Relaxed point defects in Sr3Ga2O6 (I4/mmm)

Each is one defect in a periodic cell, named by the atoms that it adds and removes. Nearby atoms may have rearranged, and its site needn't be the most stable one. Unless it was free, the lattice is the bulk crystal's, which may come from another functional.

Mg in place of one Ga atom (Ga17MgO54Sr27, charge +1), loosely relaxed in r2SCAN:
99
Lattice="11.5524 0 0 0 11.5524 0 5.7762 5.7762 10.084" pbc="T T T"
Sr 7.687 3.836 0.019
Sr 7.688 7.716 0.02
Sr 3.824 11.552 0.04
Sr 7.674 11.555 0.032
Sr 3.855 3.774 0.1
Sr 11.538 3.857 0.057
Sr 11.539 7.694 0.058
Sr 3.855 7.776 0.099
Sr 11.562 11.553 0.066
O 3.85 5.775 1.618
O 3.834 1.915 1.715
O 7.684 1.919 1.725
O 11.54 1.93 1.749
O 5.766 3.838 1.739
O 1.917 3.855 1.715
O 9.609 3.861 1.683
O 7.673 5.775 1.748
O 1.916 7.694 1.713
O 5.765 7.711 1.74
O 9.609 7.688 1.686
O 3.834 9.636 1.713
O 7.683 9.633 1.723
O 11.539 9.621 1.748
O 5.758 11.551 1.734
O 9.614 11.552 1.747
O 11.54 5.775 1.766
O 1.908 11.552 1.784
Ga 1.912 1.934 2.135
Ga 5.763 1.913 2.121
Ga 9.604 1.94 2.107
Ga 1.918 5.774 2.101
Ga 5.764 5.774 2.098
Ga 9.6 5.773 2.113
Ga 1.911 9.617 2.133
Ga 5.763 9.636 2.121
Ga 9.603 9.612 2.104
Sr 3.845 3.869 3.688
Sr 7.679 3.857 3.667
Sr 11.532 3.86 3.684
Sr 3.837 7.686 3.69
Sr 7.678 7.693 3.666
Sr 11.538 7.691 3.685
Sr 3.826 11.549 3.702
Sr 7.686 11.553 3.687
Sr 11.506 11.552 3.681
O 5.728 5.776 3.969
O 9.59 5.777 3.987
O 13.513 5.774 3.975
O 13.5 9.549 3.991
O 5.743 9.615 3.984
O 9.586 9.563 3.963
O 5.741 13.489 3.985
O 9.587 13.541 3.966
O 13.504 13.56 3.993
O 12.22 11.553 6.024
O 7.583 11.55 6.124
O 7.641 3.834 6.159
O 3.885 3.91 6.167
O 11.512 3.878 6.156
O 3.891 7.641 6.162
O 7.641 7.713 6.158
O 11.503 7.677 6.155
O 10.728 11.548 6.158
O 3.861 11.553 6.157
Sr 5.761 5.773 6.418
Sr 9.626 5.773 6.441
Sr 9.525 9.467 6.384
Sr 13.562 9.498 6.427
Sr 5.709 9.582 6.391
Sr 5.712 13.524 6.393
Sr 9.533 13.637 6.386
Sr 13.561 13.603 6.43
Sr 13.451 5.786 6.452
Ga 7.414 11.55 7.948
Ga 7.682 7.668 8.026
Ga 11.515 7.721 8.029
Ga 15.416 7.679 8.04
Mg 11.79 11.553 7.966
Ga 15.367 11.551 8.027
Ga 7.681 15.435 8.028
Ga 11.515 15.385 8.03
Ga 15.419 15.428 8.047
O 7.659 5.776 8.399
O 11.499 5.776 8.427
O 9.554 7.688 8.416
O 13.443 7.685 8.387
O 15.406 9.553 8.369
O 11.427 9.655 8.39
O 7.871 9.833 8.438
O 7.874 13.266 8.438
O 11.429 13.452 8.393
O 15.405 13.552 8.368
O 9.552 15.416 8.417
O 13.445 15.423 8.384
O 15.448 5.778 8.465
O 5.841 7.77 8.46
O 5.647 11.553 8.488
O 5.843 15.334 8.464
O 13.614 11.552 8.576

Mn in place of one Ga atom (Ga17MnO54Sr27, charge +4, atomic moments summing to 3.7 μB), loosely relaxed in r2SCAN:
99
Lattice="11.5524 0 0 0 11.5524 0 5.7762 5.7762 10.084" pbc="T T T"
Sr 11.556 3.849 0.021
Sr 3.831 3.869 0.037
Sr 7.719 3.87 0.041
Sr 3.833 7.681 0.04
Sr 7.722 7.684 0.037
Sr 11.55 7.701 0.022
Sr 3.863 11.554 0.01
Sr 7.688 11.551 0.011
O 3.85 1.932 1.688
O 7.698 1.933 1.69
O 11.551 1.914 1.699
O 1.92 3.846 1.717
O 9.631 3.847 1.714
O 5.776 3.861 1.679
O 3.839 5.775 1.713
O 7.711 5.776 1.714
O 11.552 5.775 1.7
O 1.92 7.701 1.715
O 5.776 7.689 1.679
O 9.632 7.701 1.717
O 3.851 9.618 1.69
O 7.699 9.618 1.689
O 11.551 9.636 1.698
O 1.926 11.55 1.678
O 5.775 11.551 1.704
O 9.623 11.551 1.679
Ga 1.928 1.919 2.096
Ga 5.773 1.933 2.094
Ga 9.621 1.92 2.094
Ga 1.913 5.773 2.119
Ga 5.774 5.775 2.109
Ga 9.638 5.774 2.121
Ga 1.928 9.628 2.095
Ga 5.775 9.617 2.095
Ga 9.62 9.629 2.096
Sr 11.551 11.553 3.607
Sr 11.551 3.832 3.683
Sr 3.855 3.852 3.683
Sr 7.697 3.855 3.685
Sr 3.851 7.7 3.684
Sr 7.699 7.701 3.682
Sr 11.553 7.718 3.685
Sr 7.694 11.55 3.666
Sr 3.857 11.554 3.666
O 5.774 5.779 3.972
O 9.638 5.775 3.98
O 13.465 5.775 3.979
O 5.774 9.596 3.954
O 9.638 9.657 3.959
O 13.465 9.658 3.958
O 9.633 13.449 3.958
O 13.467 13.448 3.96
O 5.776 13.508 3.953
O 11.555 3.724 6.133
O 3.815 3.846 6.149
O 7.739 3.841 6.147
O 3.816 7.709 6.148
O 7.74 7.707 6.144
O 11.552 7.829 6.135
O 3.882 11.55 6.102
O 7.674 11.554 6.1
O 11.553 11.555 6.217
Sr 5.777 5.774 6.406
Sr 9.596 5.776 6.383
Sr 13.509 5.779 6.384
Sr 5.781 9.616 6.369
Sr 9.566 9.594 6.373
Sr 13.539 9.594 6.373
Sr 5.775 13.489 6.369
Sr 9.569 13.51 6.371
Sr 13.541 13.512 6.375
Ga 7.68 11.549 7.948
Mn 11.555 11.555 7.922
Ga 7.712 7.708 8.003
Ga 11.55 7.658 7.967
Ga 15.397 7.706 8.007
Ga 15.43 11.556 7.95
Ga 7.707 15.398 8.006
Ga 11.557 15.449 7.965
Ga 15.394 15.395 8.01
O 9.683 11.557 8.227
O 13.425 11.55 8.226
O 11.553 5.777 8.315
O 7.754 5.775 8.382
O 15.351 5.777 8.384
O 5.777 7.705 8.373
O 9.688 7.774 8.413
O 13.416 7.777 8.413
O 7.718 9.65 8.398
O 15.389 9.652 8.401
O 11.554 9.858 8.425
O 5.779 11.552 8.377
O 11.553 13.251 8.426
O 7.717 13.452 8.4
O 15.39 13.454 8.4
O 9.69 15.331 8.41
O 13.417 15.332 8.414
O 5.776 15.399 8.376
Sr 5.775 5.776 10.074

Mn in place of one Ga atom (Ga17MnO54Sr27, charge +2, atomic moments summing to 3.8 μB), relaxed in r2SCAN:
99
Lattice="11.5524 0 0 0 11.5524 0 5.7762 5.7762 10.084" pbc="T T T"
O 3.847 1.926 1.704
O 7.701 1.926 1.703
O 11.551 1.924 1.691
O 1.927 3.848 1.702
O 5.775 3.846 1.692
O 9.623 3.849 1.701
O 3.85 5.775 1.69
O 7.698 5.775 1.691
O 11.551 5.775 1.703
O 1.927 7.7 1.703
O 5.776 7.702 1.691
O 9.623 7.699 1.701
O 3.847 9.624 1.704
O 7.702 9.625 1.703
O 11.551 9.626 1.69
O 1.919 11.55 1.694
O 5.775 11.55 1.7
O 9.632 11.55 1.694
Ga 1.921 1.922 2.097
Ga 5.774 1.921 2.104
Ga 9.627 1.922 2.096
Ga 1.923 5.774 2.102
Ga 5.773 5.774 2.098
Ga 9.625 5.774 2.101
Ga 1.921 9.626 2.097
Ga 5.774 9.626 2.103
Ga 9.627 9.626 2.096
Sr 3.851 3.849 3.688
Sr 7.701 3.848 3.689
Sr 11.55 3.852 3.678
Sr 3.851 7.704 3.688
Sr 7.701 7.705 3.688
Sr 11.551 7.7 3.679
Sr 3.844 11.551 3.676
Sr 7.707 11.553 3.676
Sr 11.551 11.552 3.66
O 5.775 5.777 3.963
O 9.611 5.777 3.964
O 13.49 5.776 3.964
O 5.775 9.624 3.966
O 9.648 9.642 3.963
O 13.453 9.642 3.964
O 5.774 13.481 3.966
O 9.647 13.464 3.962
O 13.455 13.464 3.964
O 3.838 3.835 6.137
O 7.718 3.835 6.135
O 11.554 3.838 6.11
O 3.838 7.717 6.135
O 7.716 7.717 6.133
O 11.555 7.714 6.109
O 3.832 11.552 6.109
O 7.725 11.552 6.108
O 11.553 11.554 6.223
Sr 5.777 5.775 6.424
Sr 9.628 5.777 6.406
Sr 13.478 5.776 6.408
Sr 5.777 9.62 6.409
Sr 9.611 9.611 6.413
Sr 13.496 9.611 6.415
Sr 5.778 13.485 6.41
Sr 9.611 13.493 6.413
Sr 13.496 13.494 6.416
Ga 7.709 7.709 7.998
Ga 11.554 7.689 7.966
Ga 15.398 7.709 8
Ga 7.693 11.554 7.966
Mn 11.554 11.553 8.008
Ga 15.417 11.554 7.967
Ga 7.708 15.398 8
Ga 11.555 15.418 7.967
Ga 15.398 15.397 8.003
O 11.553 9.692 8.321
O 5.778 11.552 8.347
O 9.694 11.552 8.326
O 13.413 11.554 8.325
O 11.553 13.415 8.323
O 7.718 5.777 8.375
O 11.553 5.777 8.36
O 15.389 5.777 8.376
O 5.777 7.718 8.378
O 9.651 7.726 8.396
O 13.456 7.727 8.398
O 7.727 9.652 8.397
O 15.379 9.653 8.398
O 7.728 13.454 8.398
O 15.38 13.454 8.399
O 5.777 15.388 8.38
O 9.651 15.379 8.397
O 13.456 15.38 8.398
Sr 5.776 5.776 10.058
Sr 9.634 5.776 10.069
Sr 13.47 5.776 10.069
Sr 5.776 9.638 10.067
Sr 9.627 9.627 10.08
Sr 13.478 9.627 10.08
Sr 5.776 13.466 10.067
Sr 9.626 13.477 10.081
Sr 13.479 13.477 10.08

Mn in place of one Ga atom (Ga17MnO54Sr27, atomic moments summing to 3.7 μB), loosely relaxed in r2SCAN:
99
Lattice="11.5524 0 0 0 11.5524 0 5.7762 5.7762 10.084" pbc="T T T"
Sr 3.851 0 -0.001
Sr 3.854 3.853 0.006
Sr 7.698 3.854 0.006
Sr 3.853 7.698 0.007
Sr 7.7 7.698 0.005
O 3.85 1.926 1.701
O 7.7 1.926 1.699
O 11.552 1.927 1.689
O 1.925 3.85 1.7
O 5.775 3.847 1.706
O 9.625 3.85 1.7
O 3.847 5.775 1.706
O 7.702 5.775 1.706
O 11.551 5.775 1.699
O 1.925 7.699 1.7
O 5.777 7.701 1.705
O 9.625 7.7 1.699
O 3.851 9.624 1.699
O 7.7 9.625 1.7
O 11.552 9.624 1.688
O 1.926 11.551 1.688
O 5.775 11.55 1.7
O 9.625 11.552 1.687
Ga 1.922 1.922 2.087
Ga 5.775 1.922 2.093
Ga 9.628 1.922 2.085
Ga 1.921 5.774 2.093
Ga 5.774 5.774 2.088
Ga 9.627 5.775 2.092
Ga 1.922 9.628 2.086
Ga 5.774 9.626 2.093
Ga 9.628 9.628 2.084
Sr 3.845 3.846 3.666
Sr 7.704 3.842 3.667
Sr 11.552 3.845 3.66
Sr 3.846 7.708 3.665
Sr 7.708 7.707 3.667
Sr 11.548 7.706 3.661
Sr 3.841 11.548 3.66
Sr 7.709 11.554 3.661
Sr 11.552 11.552 3.665
O 5.775 5.777 3.961
O 9.626 5.774 3.963
O 13.474 5.777 3.964
O 5.776 9.63 3.963
O 9.63 9.633 3.955
O 13.47 9.629 3.957
O 5.772 13.473 3.964
O 9.63 13.474 3.956
O 13.473 13.474 3.958
O 3.851 3.848 6.119
O 7.705 3.849 6.119
O 11.551 3.851 6.113
O 3.849 7.701 6.118
O 7.704 7.704 6.119
O 11.555 7.7 6.113
O 7.701 11.55 6.113
O 3.852 11.554 6.114
O 11.554 11.552 6.113
Sr 5.778 5.776 6.419
Sr 9.626 5.778 6.412
Sr 13.478 5.774 6.414
Sr 5.774 9.625 6.414
Sr 9.667 9.664 6.422
Sr 13.443 9.664 6.424
Sr 9.664 13.439 6.422
Sr 13.439 13.442 6.425
Sr 5.78 13.479 6.414
Ga 7.711 7.71 7.985
Ga 11.554 7.695 7.981
Ga 15.397 7.711 7.985
Ga 7.695 11.554 7.981
Ga 15.413 11.554 7.981
Ga 7.711 15.396 7.985
Ga 11.555 15.413 7.981
Ga 15.397 15.397 7.987
Mn 11.554 11.554 8.137
O 7.71 5.777 8.372
O 11.552 5.777 8.373
O 15.397 5.778 8.373
O 5.777 7.709 8.372
O 9.638 7.713 8.391
O 13.469 7.713 8.39
O 7.713 9.638 8.39
O 11.553 9.637 8.363
O 15.392 9.638 8.391
O 5.778 11.552 8.373
O 9.637 11.551 8.364
O 13.471 11.554 8.363
O 7.714 13.469 8.391
O 11.553 13.471 8.364
O 15.394 13.469 8.39
O 5.778 15.396 8.373
O 9.639 15.392 8.39
O 13.469 15.393 8.391
Sr 5.776 5.776 10.078
Sr 13.477 5.776 10.083
Sr 5.775 9.627 10.083
Sr 5.776 13.476 10.083

Mn in place of one Ga atom (Ga17MnO54Sr27, charge +1, atomic moments summing to 2.9 μB), relaxed in r2SCAN:
99
Lattice="11.5524 0 0 0 11.5524 0 5.7762 5.7762 10.084" pbc="T T T"
Sr 3.848 3.847 0.022
Sr 7.704 3.847 0.021
Sr 11.552 3.859 0.007
Sr 3.848 7.704 0.022
Sr 7.704 7.704 0.021
Sr 11.553 7.692 0.007
Sr 3.858 11.552 0.007
Sr 7.695 11.553 0.007
O 3.848 1.926 1.706
O 7.701 1.926 1.706
O 11.552 1.923 1.691
O 1.927 3.849 1.704
O 5.776 3.848 1.694
O 9.624 3.85 1.703
O 3.851 5.775 1.689
O 7.698 5.776 1.69
O 11.551 5.776 1.707
O 1.927 7.7 1.705
O 5.776 7.701 1.691
O 9.624 7.7 1.704
O 3.848 9.625 1.706
O 7.702 9.625 1.706
O 11.551 9.628 1.691
O 1.921 11.551 1.695
O 5.776 11.551 1.702
O 9.63 11.551 1.695
Ga 1.922 1.923 2.09
Ga 5.774 1.922 2.097
Ga 9.628 1.923 2.088
Ga 1.924 5.774 2.096
Ga 5.774 5.775 2.093
Ga 9.625 5.775 2.096
Ga 1.922 9.626 2.089
Ga 5.774 9.627 2.096
Ga 9.628 9.627 2.089
Sr 11.55 11.552 3.63
Sr 11.551 3.843 3.655
Sr 3.849 3.852 3.665
Sr 7.703 3.853 3.666
Sr 3.85 7.701 3.665
Sr 7.701 7.699 3.665
Sr 11.552 7.709 3.655
Sr 3.848 11.551 3.655
Sr 7.705 11.553 3.657
O 5.773 5.777 3.965
O 9.618 5.776 3.965
O 13.485 5.777 3.966
O 5.776 9.62 3.966
O 9.644 9.644 3.963
O 13.457 9.645 3.963
O 5.775 13.486 3.966
O 9.643 13.462 3.962
O 13.458 13.461 3.964
O 3.84 3.833 6.137
O 7.715 3.833 6.135
O 11.553 3.839 6.11
O 3.839 7.717 6.135
O 7.716 7.718 6.132
O 11.554 7.713 6.109
O 3.83 11.552 6.109
O 7.726 11.552 6.109
O 11.552 11.554 6.221
Sr 5.778 5.776 6.424
Sr 9.62 5.776 6.408
Sr 13.485 5.775 6.41
Sr 5.777 9.624 6.409
Sr 9.611 9.609 6.412
Sr 13.496 9.609 6.414
Sr 5.778 13.479 6.41
Sr 9.611 13.495 6.412
Sr 13.495 13.496 6.415
Ga 7.709 7.708 8
Ga 11.554 7.689 7.97
Ga 15.397 7.708 8.003
Ga 7.691 11.554 7.969
Mn 11.553 11.553 8.008
Ga 15.418 11.553 7.97
Ga 7.708 15.397 8.003
Ga 11.554 15.418 7.971
Ga 15.397 15.396 8.007
O 11.552 9.692 8.319
O 9.694 11.552 8.325
O 13.413 11.553 8.323
O 11.554 13.415 8.321
O 7.716 5.777 8.376
O 11.553 5.777 8.356
O 15.389 5.776 8.377
O 5.777 7.719 8.376
O 9.651 7.726 8.397
O 13.455 7.727 8.398
O 7.728 9.652 8.398
O 15.377 9.652 8.399
O 5.778 11.552 8.351
O 7.729 13.454 8.399
O 15.379 13.453 8.4
O 5.776 15.386 8.378
O 9.651 15.378 8.397
O 13.455 15.379 8.399
Sr 5.776 5.776 10.08
